Relaxed structures from a DFT study of the solute Si on the (100) surface of Cu (Fm-3m); unreconstructed, with the step along [011], on the vicinal (9 -1 1) surface with terraces 11.4 Å wide, one Si per 7.6 Å of step

They can include metastable forms, forms that only their symmetry keeps from distorting, and reference structures, such as a clean host or a free molecule. Many lattices were held, and may come from another functional.

A slab (80 Cu and 1 Si atoms), relaxed in PBEsol with the first 39 atoms held:
81
Lattice="7.5721 0 0 3.786 11.4974 0 0 0 24.2" pbc="T T F"
Cu 1.262 2.078 5.507
Cu 3.786 2.078 5.507
Cu 6.31 2.078 5.507
Cu 3.786 4.571 5.898
Cu 6.31 4.571 5.898
Cu 8.834 4.571 5.898
Cu 3.786 7.065 6.29
Cu 6.31 7.065 6.29
Cu 8.834 7.065 6.29
Cu 3.786 9.558 6.682
Cu 6.31 9.558 6.682
Cu 8.834 9.558 6.682
Cu 2.524 0.554 7.074
Cu 5.048 0.554 7.074
Cu 7.572 0.554 7.074
Cu 2.524 3.048 7.466
Cu 5.048 3.048 7.466
Cu 7.572 3.048 7.466
Cu 2.524 5.541 7.857
Cu 5.048 5.541 7.857
Cu 7.572 5.541 7.857
Cu 5.048 8.034 8.249
Cu 7.572 8.034 8.249
Cu 10.096 8.034 8.249
Cu 5.048 10.528 8.641
Cu 7.572 10.528 8.641
Cu 10.096 10.528 8.641
Cu 1.262 1.524 9.033
Cu 3.786 1.524 9.033
Cu 6.31 1.524 9.033
Cu 3.786 4.017 9.425
Cu 6.31 4.017 9.425
Cu 8.834 4.017 9.425
Cu 3.786 6.511 9.816
Cu 6.31 6.511 9.816
Cu 8.834 6.511 9.816
Cu 3.786 9.004 10.208
Cu 6.31 9.004 10.208
Cu 8.834 9.004 10.208
Cu 0.003 0.001 10.611
Cu 5.045 0.001 10.611
Cu 6.31 11.489 10.612
Cu 2.524 2.472 10.997
Cu 5.051 2.485 11.007
Cu 7.569 2.485 11.007
Cu 2.524 4.978 11.379
Cu 5.056 4.977 11.377
Cu 7.564 4.977 11.377
Cu 2.524 7.49 11.771
Cu 5.052 7.476 11.776
Cu 7.568 7.476 11.776
Cu 5.047 9.98 12.188
Cu 7.573 9.98 12.188
Cu 10.096 9.987 12.184
Cu 1.268 0.957 12.604
Cu 3.78 0.957 12.604
Cu 6.31 0.958 12.594
Cu 1.257 3.457 12.947
Cu 3.791 3.457 12.947
Cu 6.31 3.464 12.989
Cu 3.79 5.948 13.317
Cu 8.83 5.948 13.317
Cu 6.31 5.925 13.354
Cu 3.783 8.432 13.723
Cu 6.31 8.441 13.718
Cu 8.837 8.432 13.723
Cu 3.783 10.969 14.198
Cu 6.31 11 14.209
Cu 8.837 10.969 14.198
Cu 5.058 1.945 14.507
Cu 7.562 1.945 14.507
Cu 2.524 2.021 14.533
Si 2.524 4.444 14.848
Cu 5.004 4.433 14.904
Cu 7.616 4.433 14.904
Cu 2.524 6.831 15.26
Cu 5.057 6.915 15.251
Cu 7.563 6.915 15.251
Cu 10.096 9.326 15.588
Cu 5.05 9.367 15.583
Cu 7.57 9.367 15.583

A slab (80 Cu and 1 Si atoms), relaxed in PBEsol with the first 39 atoms held:
81
Lattice="7.5721 0 0 3.786 11.4974 0 0 0 24.2" pbc="T T F"
Cu 1.262 2.078 5.507
Cu 3.786 2.078 5.507
Cu 6.31 2.078 5.507
Cu 3.786 4.571 5.898
Cu 6.31 4.571 5.898
Cu 8.834 4.571 5.898
Cu 3.786 7.065 6.29
Cu 6.31 7.065 6.29
Cu 8.834 7.065 6.29
Cu 3.786 9.558 6.682
Cu 6.31 9.558 6.682
Cu 8.834 9.558 6.682
Cu 2.524 0.554 7.074
Cu 5.048 0.554 7.074
Cu 7.572 0.554 7.074
Cu 2.524 3.048 7.466
Cu 5.048 3.048 7.466
Cu 7.572 3.048 7.466
Cu 2.524 5.541 7.857
Cu 5.048 5.541 7.857
Cu 7.572 5.541 7.857
Cu 5.048 8.034 8.249
Cu 7.572 8.034 8.249
Cu 10.096 8.034 8.249
Cu 5.048 10.528 8.641
Cu 7.572 10.528 8.641
Cu 10.096 10.528 8.641
Cu 1.262 1.524 9.033
Cu 3.786 1.524 9.033
Cu 6.31 1.524 9.033
Cu 3.786 4.017 9.425
Cu 6.31 4.017 9.425
Cu 8.834 4.017 9.425
Cu 3.786 6.511 9.816
Cu 6.31 6.511 9.816
Cu 8.834 6.511 9.816
Cu 3.786 9.004 10.208
Cu 6.31 9.004 10.208
Cu 8.834 9.004 10.208
Cu 3.785 11.492 10.607
Cu 6.311 11.492 10.607
Cu 8.834 11.496 10.598
Cu 2.526 2.481 11.003
Cu 5.048 2.484 11.004
Cu 7.57 2.481 11.003
Cu 2.526 4.97 11.384
Cu 5.048 4.977 11.384
Cu 7.57 4.97 11.384
Cu 2.527 7.471 11.768
Cu 5.048 7.481 11.77
Cu 7.569 7.471 11.768
Cu 5.048 9.987 12.193
Cu 7.582 9.983 12.205
Cu 10.087 9.983 12.205
Cu 3.785 0.945 12.589
Cu 6.311 0.945 12.589
Cu 1.262 0.954 12.59
Cu 3.791 3.442 12.97
Cu 6.305 3.442 12.97
Cu 1.262 3.454 12.964
Cu 3.788 5.938 13.341
Cu 6.308 5.938 13.341
Cu 8.834 5.937 13.34
Cu 3.793 8.428 13.719
Cu 6.303 8.428 13.719
Cu 8.834 8.413 13.7
Cu 3.788 10.999 14.21
Cu 6.309 10.999 14.21
Si 8.834 10.999 14.239
Cu 5.048 1.907 14.519
Cu 2.514 1.969 14.509
Cu 7.582 1.969 14.509
Cu 2.525 4.437 14.871
Cu 5.048 4.409 14.87
Cu 7.571 4.437 14.871
Cu 2.527 6.921 15.244
Cu 5.048 6.893 15.25
Cu 7.569 6.921 15.244
Cu 5.048 9.356 15.582
Cu 7.586 9.406 15.55
Cu 10.082 9.406 15.55

A slab (80 Cu and 1 Si atoms), relaxed in PBEsol with the first 39 atoms held:
81
Lattice="7.5721 0 0 3.786 11.4974 0 0 0 24.2" pbc="T T F"
Cu 1.262 2.078 5.507
Cu 3.786 2.078 5.507
Cu 6.31 2.078 5.507
Cu 3.786 4.571 5.898
Cu 6.31 4.571 5.898
Cu 8.834 4.571 5.898
Cu 3.786 7.065 6.29
Cu 6.31 7.065 6.29
Cu 8.834 7.065 6.29
Cu 3.786 9.558 6.682
Cu 6.31 9.558 6.682
Cu 8.834 9.558 6.682
Cu 2.524 0.554 7.074
Cu 5.048 0.554 7.074
Cu 7.572 0.554 7.074
Cu 2.524 3.048 7.466
Cu 5.048 3.048 7.466
Cu 7.572 3.048 7.466
Cu 2.524 5.541 7.857
Cu 5.048 5.541 7.857
Cu 7.572 5.541 7.857
Cu 5.048 8.034 8.249
Cu 7.572 8.034 8.249
Cu 10.096 8.034 8.249
Cu 5.048 10.528 8.641
Cu 7.572 10.528 8.641
Cu 10.096 10.528 8.641
Cu 1.262 1.524 9.033
Cu 3.786 1.524 9.033
Cu 6.31 1.524 9.033
Cu 3.786 4.017 9.425
Cu 6.31 4.017 9.425
Cu 8.834 4.017 9.425
Cu 3.786 6.511 9.816
Cu 6.31 6.511 9.816
Cu 8.834 6.511 9.816
Cu 3.786 9.004 10.208
Cu 6.31 9.004 10.208
Cu 8.834 9.004 10.208
Cu 0.001 0 10.611
Cu 2.524 0.002 10.608
Cu 5.047 0 10.611
Cu 2.524 2.478 11.004
Cu 5.046 2.483 11.003
Cu 7.574 2.483 11.003
Cu 2.524 4.966 11.383
Cu 5.047 4.976 11.385
Cu 7.573 4.976 11.385
Cu 2.524 7.464 11.757
Cu 5.055 7.479 11.768
Cu 7.565 7.479 11.768
Cu 5.053 9.984 12.186
Cu 7.567 9.984 12.186
Cu 10.096 9.984 12.188
Cu 1.262 0.939 12.602
Cu 3.786 0.939 12.602
Cu 6.31 0.956 12.591
Cu 1.266 3.447 12.966
Cu 3.782 3.447 12.966
Cu 6.31 3.455 12.959
Cu 3.783 5.944 13.338
Cu 8.837 5.944 13.338
Cu 6.31 5.954 13.331
Cu 3.792 8.432 13.68
Cu 8.829 8.432 13.68
Cu 6.31 8.457 13.741
Cu 3.78 10.987 14.221
Cu 6.31 10.954 14.218
Cu 8.84 10.987 14.221
Cu 2.524 1.946 14.503
Cu 5.048 1.963 14.497
Cu 7.572 1.963 14.497
Cu 5.048 4.436 14.859
Cu 7.572 4.436 14.859
Cu 2.524 4.454 14.871
Cu 5.057 6.895 15.242
Cu 7.563 6.895 15.242
Cu 2.524 6.973 15.253
Si 10.096 9.396 15.52
Cu 4.996 9.345 15.612
Cu 7.624 9.345 15.612

A slab (81 Cu and 1 Si atoms), relaxed in PBEsol with the first 39 atoms held:
82
Lattice="7.5721 0 0 3.786 11.4974 0 0 0 24.2" pbc="T T F"
Cu 1.262 2.078 5.507
Cu 3.786 2.078 5.507
Cu 6.31 2.078 5.507
Cu 3.786 4.571 5.898
Cu 6.31 4.571 5.898
Cu 8.834 4.571 5.898
Cu 3.786 7.065 6.29
Cu 6.31 7.065 6.29
Cu 8.834 7.065 6.29
Cu 3.786 9.558 6.682
Cu 6.31 9.558 6.682
Cu 8.834 9.558 6.682
Cu 2.524 0.554 7.074
Cu 5.048 0.554 7.074
Cu 7.572 0.554 7.074
Cu 2.524 3.048 7.466
Cu 5.048 3.048 7.466
Cu 7.572 3.048 7.466
Cu 2.524 5.541 7.857
Cu 5.048 5.541 7.857
Cu 7.572 5.541 7.857
Cu 5.048 8.034 8.249
Cu 7.572 8.034 8.249
Cu 10.096 8.034 8.249
Cu 5.048 10.528 8.641
Cu 7.572 10.528 8.641
Cu 10.096 10.528 8.641
Cu 1.262 1.524 9.033
Cu 3.786 1.524 9.033
Cu 6.31 1.524 9.033
Cu 3.786 4.017 9.425
Cu 6.31 4.017 9.425
Cu 8.834 4.017 9.425
Cu 3.786 6.511 9.816
Cu 6.31 6.511 9.816
Cu 8.834 6.511 9.816
Cu 3.786 9.004 10.208
Cu 6.31 9.004 10.208
Cu 8.834 9.004 10.208
Cu 2.524 0.013 10.609
Cu 5.049 0.002 10.61
Cu 7.571 0.002 10.61
Cu 2.524 2.495 11.006
Cu 5.049 2.485 11.01
Cu 7.571 2.485 11.01
Cu 2.524 4.973 11.389
Cu 5.047 4.972 11.389
Cu 7.573 4.972 11.389
Cu 2.524 7.471 11.775
Cu 5.049 7.478 11.78
Cu 7.571 7.478 11.78
Cu 5.056 9.974 12.157
Cu 7.565 9.974 12.157
Cu 10.096 9.972 12.186
Cu 1.265 0.973 12.591
Cu 3.783 0.973 12.591
Cu 6.31 0.954 12.595
Cu 1.25 3.444 12.985
Cu 3.798 3.444 12.985
Cu 6.31 3.435 12.986
Cu 3.784 5.943 13.345
Cu 6.31 5.945 13.337
Cu 8.836 5.943 13.345
Cu 3.782 8.443 13.725
Cu 8.838 8.443 13.725
Cu 6.31 8.459 13.73
Cu 3.871 10.946 14.134
Cu 8.749 10.946 14.134
Cu 6.31 10.966 14.175
Cu 2.524 1.949 14.511
Cu 5.034 1.948 14.612
Cu 7.586 1.948 14.612
Cu 2.524 4.437 14.872
Cu 5.05 4.443 14.876
Cu 7.57 4.443 14.876
Cu 5.047 6.915 15.24
Cu 7.573 6.915 15.24
Cu 2.524 6.951 15.252
Cu 5.048 9.359 15.616
Cu 7.572 9.359 15.616
Cu 10.096 9.469 15.624
Si 6.31 0.359 15.798

A slab (81 Cu and 1 Si atoms), relaxed in PBEsol with the first 39 atoms held:
82
Lattice="7.5721 0 0 3.786 11.4974 0 0 0 24.2" pbc="T T F"
Cu 1.262 2.078 5.507
Cu 3.786 2.078 5.507
Cu 6.31 2.078 5.507
Cu 3.786 4.571 5.898
Cu 6.31 4.571 5.898
Cu 8.834 4.571 5.898
Cu 3.786 7.065 6.29
Cu 6.31 7.065 6.29
Cu 8.834 7.065 6.29
Cu 3.786 9.558 6.682
Cu 6.31 9.558 6.682
Cu 8.834 9.558 6.682
Cu 2.524 0.554 7.074
Cu 5.048 0.554 7.074
Cu 7.572 0.554 7.074
Cu 2.524 3.048 7.466
Cu 5.048 3.048 7.466
Cu 7.572 3.048 7.466
Cu 2.524 5.541 7.857
Cu 5.048 5.541 7.857
Cu 7.572 5.541 7.857
Cu 5.048 8.034 8.249
Cu 7.572 8.034 8.249
Cu 10.096 8.034 8.249
Cu 5.048 10.528 8.641
Cu 7.572 10.528 8.641
Cu 10.096 10.528 8.641
Cu 1.262 1.524 9.033
Cu 3.786 1.524 9.033
Cu 6.31 1.524 9.033
Cu 3.786 4.017 9.425
Cu 6.31 4.017 9.425
Cu 8.834 4.017 9.425
Cu 3.786 6.511 9.816
Cu 6.31 6.511 9.816
Cu 8.834 6.511 9.816
Cu 3.786 9.004 10.208
Cu 6.31 9.004 10.208
Cu 8.834 9.004 10.208
Cu 0.003 0.005 10.613
Cu 2.521 0.005 10.613
Cu 5.048 0 10.597
Cu 2.524 2.484 11.007
Cu 5.048 2.487 11.013
Cu 7.572 2.484 11.007
Cu 2.523 4.976 11.385
Cu 5.048 4.972 11.388
Cu 7.573 4.976 11.385
Cu 2.521 7.473 11.778
Cu 5.048 7.484 11.765
Cu 7.575 7.473 11.778
Cu 5.048 9.979 12.179
Cu 7.573 9.983 12.176
Cu 10.095 9.983 12.176
Cu 3.791 0.95 12.588
Cu 6.305 0.95 12.588
Cu 1.262 0.959 12.608
Cu 1.262 3.449 12.979
Cu 3.777 3.451 12.976
Cu 6.319 3.451 12.976
Cu 3.788 5.946 13.331
Cu 6.308 5.946 13.331
Cu 8.834 5.929 13.351
Cu 3.786 8.442 13.717
Cu 6.31 8.442 13.717
Cu 8.834 8.45 13.715
Cu 3.785 10.951 14.182
Cu 6.311 10.951 14.182
Cu 8.834 10.982 14.196
Cu 5.048 1.957 14.505
Cu 2.574 1.893 14.55
Cu 7.522 1.893 14.55
Cu 5.048 4.432 14.872
Cu 2.576 4.476 14.938
Cu 7.52 4.476 14.938
Cu 2.526 6.928 15.243
Cu 5.048 6.893 15.238
Cu 7.57 6.928 15.243
Cu 5.048 9.347 15.592
Cu 7.576 9.369 15.589
Cu 10.092 9.369 15.589
Si 1.262 2.988 16.078
